Relaxed structures from a DFT study of Re on Ru's site at the top of the slip by 1/3[-12-10] on (10-10) in Ru (P63/mmc)

They can include metastable forms and reference structures, such as a clean host or a free molecule. Learned potentials proposed many of the starting structures, and made any amorphous part.

A guest at one site (ReRu143), relaxed in r2SCAN with the slip held:
144
Lattice="5.4086 -8.5252 0 5.4086 8.5252 0 0.2704 0 21.2724" pbc="T T T"
Ru 5.408 -5.328 0.715
Ru 2.704 -1.066 0.714
Ru 5.409 -1.067 0.715
Ru 8.113 -1.065 0.714
Ru 2.704 3.197 0.714
Ru 5.409 3.198 0.715
Ru 8.113 3.196 0.714
Ru 5.408 7.459 0.715
Ru 4.056 -3.197 1.496
Ru 6.761 -3.197 1.497
Ru 1.352 1.066 1.494
Ru 4.056 1.066 1.494
Ru 6.76 1.066 1.498
Ru 9.466 1.066 1.498
Ru 4.056 5.328 1.496
Ru 6.761 5.328 1.497
Ru 4.056 -5.328 3.049
Ru 6.761 -5.329 3.048
Ru 1.352 -1.065 3.048
Ru 4.056 -1.065 3.048
Ru 6.762 -1.066 3.049
Ru 9.464 -1.066 3.049
Ru 4.056 3.197 3.048
Ru 6.762 3.197 3.049
Ru 5.407 -7.46 3.828
Ru 2.704 -3.198 3.832
Ru 5.408 -3.197 3.83
Ru 8.113 -3.196 3.832
Ru 2.704 1.066 3.834
Ru 5.411 1.066 3.826
Ru 8.112 1.066 3.832
Ru 5.408 5.329 3.83
Ru 5.409 -5.329 5.404
Ru 2.704 -1.068 5.404
Ru 5.409 -1.065 5.403
Ru 8.112 -1.066 5.408
Ru 2.704 3.199 5.404
Ru 5.409 3.196 5.403
Ru 8.112 3.197 5.408
Ru 5.409 7.461 5.404
Ru 4.056 -3.201 6.2
Ru 6.761 -3.195 6.196
Ru 1.36 1.066 6.198
Ru 4.05 1.066 6.192
Ru 6.761 1.066 6.203
Ru 9.464 1.066 6.199
Ru 4.056 5.332 6.2
Ru 6.761 5.327 6.196
Ru 4.058 -5.329 7.676
Ru 6.763 -5.331 7.672
Ru 1.354 -1.063 7.672
Ru 4.056 -1.064 7.67
Ru 6.758 -1.066 7.676
Ru 9.467 -1.065 7.676
Ru 4.056 3.196 7.67
Ru 6.758 3.197 7.676
Ru 5.403 -7.46 8.567
Ru 2.698 -3.189 8.562
Ru 5.412 -3.2 8.569
Ru 8.107 -3.204 8.562
Re 2.715 1.066 8.581
Ru 5.405 1.066 8.567
Ru 8.116 1.066 8.565
Ru 5.412 5.331 8.569
Ru 4.328 -5.336 10.234
Ru 7.03 -5.311 10.235
Ru 1.622 -1.083 10.235
Ru 7.032 -1.077 10.231
Ru 9.737 -1.058 10.234
Ru 4.325 -1.048 10.228
Ru 4.325 3.179 10.228
Ru 7.032 3.208 10.231
Ru 5.686 -7.46 11.125
Ru 2.981 -3.196 11.121
Ru 5.671 -3.192 11.126
Ru 8.389 -3.198 11.121
Ru 2.967 1.066 11.124
Ru 5.687 1.066 11.124
Ru 8.38 1.066 11.123
Ru 5.671 5.324 11.126
Ru 5.679 -5.327 12.595
Ru 2.975 -1.065 12.594
Ru 5.679 -1.064 12.596
Ru 8.384 -1.065 12.594
Ru 2.975 3.197 12.594
Ru 5.679 3.196 12.596
Ru 8.384 3.197 12.594
Ru 5.679 7.459 12.595
Ru 4.327 -3.198 13.393
Ru 7.03 -3.195 13.39
Ru 1.619 1.066 13.398
Ru 4.331 1.066 13.397
Ru 7.032 1.066 13.391
Ru 9.736 1.066 13.388
Ru 4.327 5.329 13.393
Ru 7.03 5.326 13.39
Ru 4.327 -5.328 14.964
Ru 7.032 -5.327 14.965
Ru 1.623 -1.067 14.965
Ru 4.326 -1.067 14.965
Ru 7.031 -1.066 14.964
Ru 9.735 -1.065 14.964
Ru 4.326 3.198 14.965
Ru 7.031 3.197 14.964
Ru 5.68 -7.46 15.745
Ru 2.974 -3.197 15.746
Ru 5.679 -3.197 15.746
Ru 8.383 -3.197 15.746
Ru 2.975 1.066 15.746
Ru 5.678 1.066 15.745
Ru 8.384 1.066 15.746
Ru 5.679 5.328 15.746
Ru 5.679 -5.328 17.3
Ru 2.975 -1.066 17.299
Ru 5.679 -1.066 17.299
Ru 8.383 -1.065 17.299
Ru 2.975 3.197 17.299
Ru 5.679 3.197 17.299
Ru 8.383 3.197 17.299
Ru 5.679 7.46 17.3
Ru 4.327 -3.197 18.081
Ru 7.031 -3.197 18.082
Ru 1.623 1.066 18.081
Ru 4.327 1.066 18.082
Ru 7.032 1.066 18.082
Ru 9.735 1.066 18.082
Ru 4.327 5.328 18.081
Ru 7.031 5.328 18.082
Ru 4.327 -5.328 19.647
Ru 7.031 -5.328 19.647
Ru 1.622 -1.066 19.647
Ru 4.327 -1.066 19.647
Ru 7.031 -1.066 19.647
Ru 9.736 -1.066 19.647
Ru 4.327 3.197 19.647
Ru 7.031 3.197 19.647
Ru 5.679 -7.46 20.421
Ru 2.975 -3.197 20.42
Ru 5.679 -3.197 20.421
Ru 8.383 -3.197 20.42
Ru 2.975 1.066 20.42
Ru 5.679 1.066 20.421
Ru 8.383 1.066 20.418
Ru 5.679 5.328 20.421

A guest at one site (ReRu143), relaxed in r2SCAN with the slip held:
144
Lattice="5.4086 -8.5252 0 5.4086 8.5252 0 0.2704 0 21.2724" pbc="T T T"
Ru 5.409 -5.328 0.713
Ru 2.705 -1.066 0.715
Ru 5.408 -1.066 0.715
Ru 8.113 -1.066 0.715
Ru 2.704 3.197 0.713
Ru 5.407 3.197 0.717
Ru 8.114 3.197 0.716
Ru 5.408 7.46 0.715
Ru 4.056 -3.196 1.494
Ru 6.761 -3.197 1.498
Ru 1.352 1.065 1.498
Ru 4.056 1.065 1.493
Ru 6.761 1.064 1.496
Ru 9.465 1.065 1.494
Ru 4.056 5.329 1.493
Ru 6.761 5.329 1.496
Ru 4.054 -5.328 3.043
Ru 4.057 -1.066 3.048
Ru 9.465 -1.066 3.048
Ru 4.058 3.197 3.042
Ru 6.761 3.197 3.048
Ru 6.76 -5.328 3.051
Ru 1.352 -1.067 3.05
Ru 6.761 -1.064 3.05
Ru 5.408 -7.461 3.831
Ru 2.705 -3.198 3.83
Ru 5.408 -3.195 3.831
Ru 8.113 -3.196 3.832
Ru 2.704 1.064 3.832
Ru 5.408 1.067 3.83
Ru 8.114 1.067 3.83
Ru 5.408 5.327 3.83
Ru 5.399 -5.328 5.401
Ru 2.706 -1.072 5.406
Ru 5.407 -1.06 5.406
Ru 8.115 -1.06 5.406
Ru 2.713 3.197 5.401
Ru 5.407 3.197 5.404
Ru 8.114 3.197 5.405
Ru 5.407 7.454 5.406
Ru 4.055 -3.196 6.201
Ru 6.761 -3.203 6.2
Ru 1.352 1.072 6.2
Ru 4.058 1.065 6.201
Ru 6.76 1.065 6.203
Ru 9.463 1.065 6.201
Ru 4.058 5.328 6.201
Ru 6.76 5.328 6.203
Ru 4.055 -5.328 7.672
Re 6.756 -5.328 7.681
Ru 1.353 -1.062 7.676
Ru 4.058 -1.065 7.671
Ru 6.761 -1.069 7.676
Ru 9.466 -1.066 7.671
Ru 4.058 3.197 7.67
Ru 6.761 3.197 7.673
Ru 5.405 -7.459 8.567
Ru 2.704 -3.193 8.566
Ru 5.405 -3.197 8.567
Ru 8.117 -3.2 8.565
Ru 2.708 1.068 8.565
Ru 5.408 1.066 8.566
Ru 8.112 1.062 8.566
Ru 5.408 5.328 8.566
Ru 4.326 -5.328 10.233
Ru 7.032 -5.328 10.223
Ru 1.622 -1.062 10.233
Ru 4.324 -1.061 10.236
Ru 7.03 -1.07 10.233
Ru 9.733 -1.07 10.236
Ru 4.332 3.197 10.234
Ru 7.033 3.197 10.233
Ru 5.677 -7.461 11.125
Ru 2.975 -3.196 11.121
Ru 5.677 -3.196 11.125
Ru 8.384 -3.198 11.124
Ru 2.975 1.067 11.124
Ru 5.68 1.066 11.122
Ru 8.384 1.065 11.121
Ru 5.68 5.328 11.122
Ru 5.677 -5.328 12.601
Ru 2.974 -1.065 12.595
Ru 5.679 -1.065 12.596
Ru 8.383 -1.066 12.595
Ru 2.978 3.197 12.605
Ru 5.679 3.197 12.594
Ru 8.383 3.197 12.593
Ru 5.679 7.459 12.596
Ru 4.326 -3.197 13.392
Ru 7.031 -3.198 13.392
Ru 1.622 1.067 13.392
Ru 4.328 1.064 13.392
Ru 7.031 1.066 13.391
Ru 9.735 1.065 13.392
Ru 4.328 5.33 13.392
Ru 7.031 5.328 13.391
Ru 4.328 -5.328 14.963
Ru 7.031 -5.328 14.966
Ru 1.623 -1.066 14.964
Ru 4.327 -1.066 14.964
Ru 7.031 -1.066 14.964
Ru 9.735 -1.066 14.964
Ru 4.326 3.197 14.962
Ru 7.032 3.197 14.963
Ru 5.679 -7.46 15.746
Ru 2.975 -3.197 15.746
Ru 5.679 -3.197 15.746
Ru 8.384 -3.196 15.746
Ru 2.975 1.065 15.746
Ru 5.679 1.066 15.746
Ru 8.383 1.066 15.746
Ru 5.679 5.328 15.746
Ru 5.679 -5.328 17.3
Ru 2.975 -1.066 17.3
Ru 5.679 -1.065 17.3
Ru 8.383 -1.065 17.3
Ru 2.975 3.197 17.299
Ru 5.679 3.197 17.301
Ru 8.383 3.197 17.3
Ru 5.679 7.459 17.3
Ru 4.327 -3.197 18.081
Ru 7.031 -3.196 18.08
Ru 1.623 1.065 18.08
Ru 4.327 1.066 18.081
Ru 7.031 1.066 18.08
Ru 9.735 1.066 18.081
Ru 4.327 5.328 18.081
Ru 7.031 5.328 18.08
Ru 4.327 -5.328 19.647
Ru 7.031 -5.328 19.646
Ru 1.623 -1.066 19.645
Ru 4.327 -1.066 19.647
Ru 7.031 -1.065 19.645
Ru 9.735 -1.066 19.647
Ru 4.326 3.197 19.647
Ru 7.031 3.197 19.643
Ru 5.68 -7.46 20.421
Ru 2.975 -3.197 20.421
Ru 5.68 -3.197 20.421
Ru 8.382 -3.197 20.421
Ru 2.974 1.065 20.421
Ru 5.679 1.066 20.421
Ru 8.383 1.066 20.421
Ru 5.679 5.328 20.421

A guest at one site (ReRu143), relaxed in r2SCAN with the slip held:
144
Lattice="5.4086 -8.5252 0 5.4086 8.5252 0 0.2704 0 21.2724" pbc="T T T"
Ru 5.408 -5.328 0.714
Ru 2.704 -1.066 0.714
Ru 5.409 -1.066 0.713
Ru 8.112 -1.066 0.713
Ru 2.704 3.197 0.714
Ru 5.409 3.197 0.713
Ru 8.112 3.197 0.713
Ru 5.408 7.46 0.714
Ru 4.056 -3.197 1.495
Ru 6.761 -3.196 1.497
Ru 1.352 1.066 1.498
Ru 4.059 1.066 1.493
Ru 6.761 1.066 1.495
Ru 9.463 1.066 1.492
Ru 4.056 5.328 1.495
Ru 6.761 5.328 1.497
Ru 4.058 -5.329 3.048
Ru 6.761 -5.327 3.048
Ru 1.352 -1.066 3.048
Ru 4.055 -1.065 3.049
Ru 9.466 -1.065 3.048
Ru 4.055 3.196 3.049
Ru 6.761 -1.064 3.051
Ru 6.761 3.196 3.051
Ru 5.415 -7.46 3.829
Ru 2.702 -3.199 3.829
Ru 5.411 -3.195 3.829
Ru 8.11 -3.195 3.829
Ru 2.699 1.066 3.829
Ru 5.407 1.066 3.831
Ru 8.114 1.066 3.83
Ru 5.411 5.326 3.829
Ru 5.406 -5.33 5.405
Ru 2.707 -1.064 5.406
Ru 5.409 -1.067 5.404
Ru 8.113 -1.068 5.404
Ru 2.707 3.195 5.406
Ru 5.409 3.199 5.404
Ru 8.113 3.199 5.404
Ru 5.406 7.461 5.405
Ru 4.056 -3.197 6.206
Ru 6.761 -3.202 6.202
Re 1.352 1.066 6.226
Ru 4.059 1.066 6.207
Ru 6.761 1.066 6.199
Ru 9.462 1.066 6.205
Ru 4.056 5.329 6.206
Ru 6.761 5.333 6.202
Ru 4.058 -5.326 7.674
Ru 6.759 -5.323 7.682
Ru 1.35 -1.071 7.682
Ru 4.056 -1.069 7.674
Ru 6.762 -1.065 7.67
Ru 9.466 -1.068 7.674
Ru 4.056 3.201 7.674
Ru 6.762 3.196 7.67
Ru 5.388 -7.46 8.564
Ru 2.71 -3.213 8.566
Ru 5.404 -3.176 8.567
Ru 8.118 -3.181 8.566
Ru 2.722 1.066 8.569
Ru 5.411 1.066 8.563
Ru 8.111 1.066 8.561
Ru 5.404 5.307 8.567
Ru 4.328 -5.328 10.231
Ru 7.032 -5.339 10.235
Ru 1.624 -1.054 10.235
Ru 4.326 -1.06 10.233
Ru 7.03 -1.062 10.231
Ru 9.737 -1.066 10.231
Ru 4.326 3.191 10.233
Ru 7.03 3.193 10.231
Ru 5.681 -7.46 11.126
Ru 2.973 -3.194 11.121
Ru 5.68 -3.199 11.119
Ru 8.382 -3.2 11.121
Ru 2.973 1.066 11.134
Ru 5.677 1.066 11.123
Ru 8.386 1.066 11.121
Ru 5.68 5.33 11.119
Ru 5.678 -5.327 12.595
Ru 2.976 -1.068 12.599
Ru 5.679 -1.067 12.594
Ru 8.383 -1.066 12.592
Ru 2.976 3.199 12.599
Ru 5.679 3.198 12.594
Ru 8.383 3.198 12.592
Ru 5.678 7.458 12.595
Ru 4.327 -3.198 13.39
Ru 7.031 -3.197 13.391
Ru 1.623 1.066 13.393
Ru 4.327 1.066 13.394
Ru 7.031 1.066 13.389
Ru 9.735 1.066 13.391
Ru 4.327 5.329 13.39
Ru 7.031 5.328 13.391
Ru 4.327 -5.328 14.963
Ru 7.031 -5.328 14.965
Ru 1.622 -1.066 14.965
Ru 4.327 -1.066 14.964
Ru 7.031 -1.066 14.963
Ru 9.736 -1.065 14.963
Ru 4.327 3.197 14.964
Ru 7.031 3.197 14.963
Ru 5.679 -7.46 15.746
Ru 2.975 -3.197 15.745
Ru 5.679 -3.197 15.746
Ru 8.383 -3.197 15.745
Ru 2.975 1.066 15.746
Ru 5.679 1.066 15.747
Ru 8.383 1.066 15.746
Ru 5.679 5.328 15.746
Ru 5.679 -5.328 17.299
Ru 2.975 -1.066 17.299
Ru 5.679 -1.066 17.299
Ru 8.383 -1.066 17.299
Ru 2.975 3.197 17.299
Ru 5.679 3.197 17.299
Ru 8.383 3.197 17.299
Ru 5.679 7.459 17.299
Ru 4.327 -3.197 18.081
Ru 7.031 -3.197 18.08
Ru 1.623 1.066 18.08
Ru 4.328 1.066 18.081
Ru 7.031 1.066 18.078
Ru 9.735 1.066 18.081
Ru 4.327 5.328 18.081
Ru 7.031 5.328 18.08
Ru 4.327 -5.328 19.646
Ru 7.031 -5.328 19.646
Ru 1.623 -1.066 19.646
Ru 4.326 -1.066 19.646
Ru 7.031 -1.065 19.646
Ru 9.736 -1.066 19.646
Ru 4.326 3.198 19.646
Ru 7.031 3.196 19.646
Ru 5.679 -7.46 20.419
Ru 2.975 -3.197 20.42
Ru 5.679 -3.197 20.42
Ru 8.383 -3.197 20.42
Ru 2.975 1.066 20.419
Ru 5.677 1.066 20.422
Ru 8.385 1.066 20.423
Ru 5.679 5.328 20.42

A guest at one site (ReRu143), relaxed in r2SCAN with the slip held:
144
Lattice="5.4086 -8.5252 0 5.4086 8.5252 0 0.2704 0 21.2724" pbc="T T T"
Ru 5.404 -5.328 0.708
Ru 2.704 -1.059 0.715
Ru 5.409 -1.066 0.709
Ru 8.113 -1.073 0.715
Re 2.704 3.197 0.716
Ru 5.413 3.197 0.708
Ru 8.113 3.197 0.716
Ru 5.409 7.46 0.709
Ru 4.057 -3.196 1.497
Ru 6.757 -3.2 1.499
Ru 1.349 1.068 1.499
Ru 4.06 1.068 1.499
Ru 6.76 1.064 1.497
Ru 9.466 1.064 1.497
Ru 4.06 5.326 1.499
Ru 6.76 5.33 1.497
Ru 4.057 -5.328 3.052
Ru 6.765 -5.328 3.057
Ru 1.355 -1.068 3.053
Ru 4.054 -1.068 3.053
Ru 6.763 -1.064 3.053
Ru 9.463 -1.063 3.053
Ru 4.052 3.197 3.057
Ru 6.76 3.197 3.052
Ru 5.409 -7.46 3.835
Ru 2.704 -3.198 3.831
Ru 5.409 -3.197 3.835
Ru 8.113 -3.195 3.835
Ru 2.704 1.064 3.835
Ru 5.408 1.066 3.835
Ru 8.113 1.066 3.831
Ru 5.408 5.328 3.835
Ru 5.405 -5.328 5.412
Ru 2.704 -1.066 5.406
Ru 5.409 -1.066 5.408
Ru 8.113 -1.065 5.406
Ru 2.704 3.197 5.406
Ru 5.411 3.197 5.412
Ru 8.113 3.197 5.407
Ru 5.409 7.46 5.408
Ru 4.056 -3.196 6.204
Ru 6.76 -3.197 6.203
Ru 1.352 1.066 6.203
Ru 4.057 1.066 6.203
Ru 6.761 1.065 6.204
Ru 9.464 1.065 6.204
Ru 4.057 5.328 6.203
Ru 6.761 5.329 6.204
Ru 4.056 -5.328 7.675
Ru 6.762 -5.328 7.678
Ru 1.353 -1.065 7.676
Ru 4.056 -1.065 7.676
Ru 6.761 -1.066 7.676
Ru 9.465 -1.066 7.676
Ru 4.055 3.197 7.678
Ru 6.762 3.197 7.675
Ru 5.409 -7.46 8.565
Ru 2.704 -3.197 8.565
Ru 5.409 -3.196 8.565
Ru 8.113 -3.196 8.565
Ru 2.704 1.065 8.565
Ru 5.408 1.065 8.565
Ru 8.113 1.066 8.565
Ru 5.408 5.329 8.565
Ru 4.327 -5.328 10.232
Ru 7.031 -5.328 10.233
Ru 1.622 -1.065 10.233
Ru 4.327 -1.066 10.232
Ru 7.031 -1.066 10.233
Ru 9.736 -1.066 10.232
Ru 4.328 3.197 10.232
Ru 7.031 3.197 10.233
Ru 5.679 -7.46 11.121
Ru 2.975 -3.197 11.12
Ru 5.679 -3.197 11.121
Ru 8.383 -3.197 11.121
Ru 2.975 1.066 11.121
Ru 5.679 1.066 11.121
Ru 8.383 1.065 11.12
Ru 5.679 5.328 11.121
Ru 5.679 -5.328 12.594
Ru 2.975 -1.065 12.593
Ru 5.679 -1.066 12.595
Ru 8.383 -1.066 12.593
Ru 2.975 3.197 12.593
Ru 5.679 3.197 12.595
Ru 8.383 3.197 12.591
Ru 5.679 7.46 12.595
Ru 4.327 -3.197 13.39
Ru 7.031 -3.197 13.389
Ru 1.623 1.066 13.389
Ru 4.327 1.065 13.389
Ru 7.031 1.066 13.39
Ru 9.735 1.066 13.39
Ru 4.327 5.328 13.389
Ru 7.031 5.328 13.39
Ru 4.328 -5.328 14.964
Ru 7.031 -5.328 14.961
Ru 1.623 -1.065 14.963
Ru 4.327 -1.065 14.963
Ru 7.031 -1.066 14.963
Ru 9.735 -1.066 14.963
Ru 4.327 3.197 14.961
Ru 7.03 3.197 14.964
Ru 5.679 -7.46 15.743
Ru 2.975 -3.196 15.744
Ru 5.679 -3.196 15.743
Ru 8.383 -3.197 15.746
Ru 2.975 1.066 15.746
Ru 5.679 1.065 15.743
Ru 8.383 1.065 15.744
Ru 5.679 5.329 15.743
Ru 5.676 -5.328 17.293
Ru 2.975 -1.067 17.299
Ru 5.679 -1.066 17.297
Ru 8.383 -1.064 17.299
Ru 2.975 3.197 17.298
Ru 5.682 3.197 17.293
Ru 8.383 3.197 17.296
Ru 5.679 7.459 17.297
Ru 4.327 -3.198 18.079
Ru 7.031 -3.196 18.08
Ru 1.623 1.065 18.08
Ru 4.327 1.065 18.08
Ru 7.031 1.067 18.079
Ru 9.735 1.067 18.079
Ru 4.327 5.329 18.08
Ru 7.031 5.327 18.079
Ru 4.329 -5.328 19.646
Ru 7.024 -5.328 19.646
Ru 1.62 -1.069 19.646
Ru 4.329 -1.069 19.646
Ru 7.028 -1.062 19.646
Ru 9.738 -1.062 19.646
Ru 4.334 3.197 19.646
Ru 7.029 3.197 19.645
Ru 5.678 -7.461 20.42
Ru 2.975 -3.198 20.423
Ru 5.678 -3.196 20.42
Ru 8.383 -3.199 20.418
Ru 2.975 1.068 20.418
Ru 5.68 1.064 20.42
Ru 8.383 1.067 20.423
Ru 5.68 5.329 20.42

A guest at one site (ReRu143), relaxed in r2SCAN with the slip held:
144
Lattice="5.4086 -8.5252 0 5.4086 8.5252 0 0.2704 0 21.2724" pbc="T T T"
Ru 5.412 -5.328 0.721
Ru 2.702 -1.068 0.718
Ru 5.41 -1.063 0.718
Ru 8.111 -1.063 0.718
Ru 2.701 3.197 0.722
Ru 5.408 3.197 0.717
Ru 8.114 3.197 0.717
Ru 5.41 7.457 0.718
Ru 4.057 -3.197 1.499
Ru 6.761 -3.195 1.498
Ru 1.352 1.064 1.498
Ru 4.056 1.066 1.499
Ru 6.761 1.066 1.496
Ru 9.466 1.066 1.499
Ru 4.056 5.328 1.499
Ru 6.761 5.327 1.496
Ru 4.054 -5.328 3.057
Ru 6.761 -5.328 3.05
Ru 1.352 -1.066 3.051
Ru 4.056 -1.066 3.053
Ru 6.761 -1.065 3.051
Ru 9.465 -1.066 3.053
Ru 4.059 3.197 3.057
Ru 6.761 3.197 3.053
Ru 5.408 -7.459 3.834
Ru 2.703 -3.196 3.835
Ru 5.408 -3.197 3.834
Ru 8.113 -3.197 3.834
Ru 2.705 1.066 3.834
Ru 5.41 1.065 3.835
Ru 8.112 1.065 3.835
Ru 5.41 5.329 3.835
Ru 5.408 -5.328 5.408
Ru 2.705 -1.065 5.406
Ru 5.408 -1.066 5.406
Ru 8.113 -1.066 5.406
Ru 2.705 3.197 5.408
Ru 5.407 3.197 5.405
Ru 8.115 3.197 5.405
Ru 5.408 7.46 5.406
Ru 4.057 -3.196 6.202
Ru 6.761 -3.197 6.202
Ru 1.352 1.066 6.202
Ru 4.056 1.065 6.202
Ru 6.761 1.066 6.202
Ru 9.465 1.065 6.202
Ru 4.056 5.329 6.202
Ru 6.761 5.328 6.202
Ru 4.056 -5.328 7.676
Ru 6.761 -5.328 7.676
Ru 1.352 -1.065 7.676
Ru 4.056 -1.066 7.676
Ru 6.761 -1.066 7.676
Ru 9.465 -1.066 7.676
Ru 4.057 3.197 7.676
Ru 6.761 3.197 7.676
Ru 5.409 -7.459 8.564
Ru 2.705 -3.197 8.564
Ru 5.409 -3.197 8.564
Ru 8.113 -3.197 8.564
Ru 2.704 1.066 8.564
Ru 5.408 1.066 8.565
Ru 8.113 1.066 8.564
Ru 5.408 5.328 8.565
Ru 4.327 -5.328 10.232
Ru 7.031 -5.328 10.231
Ru 1.622 -1.066 10.23
Ru 4.327 -1.066 10.232
Ru 7.031 -1.065 10.23
Ru 9.735 -1.066 10.232
Ru 4.326 3.197 10.232
Ru 7.031 3.197 10.229
Ru 5.68 -7.46 11.12
Ru 2.974 -3.198 11.12
Ru 5.68 -3.196 11.12
Ru 8.383 -3.196 11.12
Ru 2.974 1.065 11.12
Ru 5.679 1.066 11.121
Ru 8.383 1.066 11.12
Ru 5.679 5.328 11.121
Ru 5.679 -5.328 12.592
Ru 2.975 -1.066 12.594
Ru 5.679 -1.066 12.594
Ru 8.383 -1.066 12.594
Ru 2.975 3.197 12.592
Ru 5.677 3.197 12.595
Ru 8.385 3.197 12.596
Ru 5.679 7.459 12.594
Ru 4.327 -3.196 13.387
Ru 7.031 -3.197 13.391
Ru 1.623 1.066 13.391
Ru 4.327 1.065 13.387
Ru 7.031 1.065 13.389
Ru 9.735 1.065 13.387
Ru 4.327 5.329 13.387
Ru 7.031 5.329 13.389
Ru 4.325 -5.328 14.956
Ru 7.031 -5.328 14.963
Ru 1.623 -1.067 14.963
Ru 4.327 -1.066 14.961
Ru 7.031 -1.064 14.963
Ru 9.735 -1.066 14.961
Ru 4.329 3.197 14.956
Ru 7.031 3.197 14.961
Ru 5.679 -7.46 15.744
Ru 2.975 -3.198 15.743
Ru 5.679 -3.197 15.744
Ru 8.384 -3.197 15.744
Ru 2.975 1.065 15.744
Ru 5.679 1.067 15.743
Ru 8.384 1.067 15.743
Ru 5.679 5.327 15.743
Ru 5.673 -5.328 17.299
Ru 2.977 -1.069 17.298
Ru 5.677 -1.062 17.298
Ru 8.386 -1.062 17.298
Ru 2.981 3.197 17.299
Ru 5.676 3.197 17.298
Ru 8.386 3.197 17.298
Ru 5.677 7.456 17.298
Ru 4.325 -3.195 18.08
Ru 7.031 -3.199 18.077
Ru 1.623 1.068 18.077
Ru 4.328 1.064 18.08
Ru 7.031 1.067 18.081
Ru 9.734 1.064 18.08
Ru 4.328 5.33 18.08
Ru 7.031 5.327 18.081
Ru 4.322 -5.328 19.639
Re 7.031 -5.328 19.645
Ru 1.623 -1.059 19.647
Ru 4.327 -1.066 19.64
Ru 7.031 -1.073 19.647
Ru 9.735 -1.066 19.64
Ru 4.332 3.197 19.639
Ru 7.031 3.197 19.648
Ru 5.676 -7.456 20.424
Ru 2.975 -3.195 20.422
Ru 5.676 -3.2 20.424
Ru 8.387 -3.201 20.424
Ru 2.978 1.069 20.424
Ru 5.679 1.064 20.422
Ru 8.384 1.064 20.422
Ru 5.679 5.33 20.422
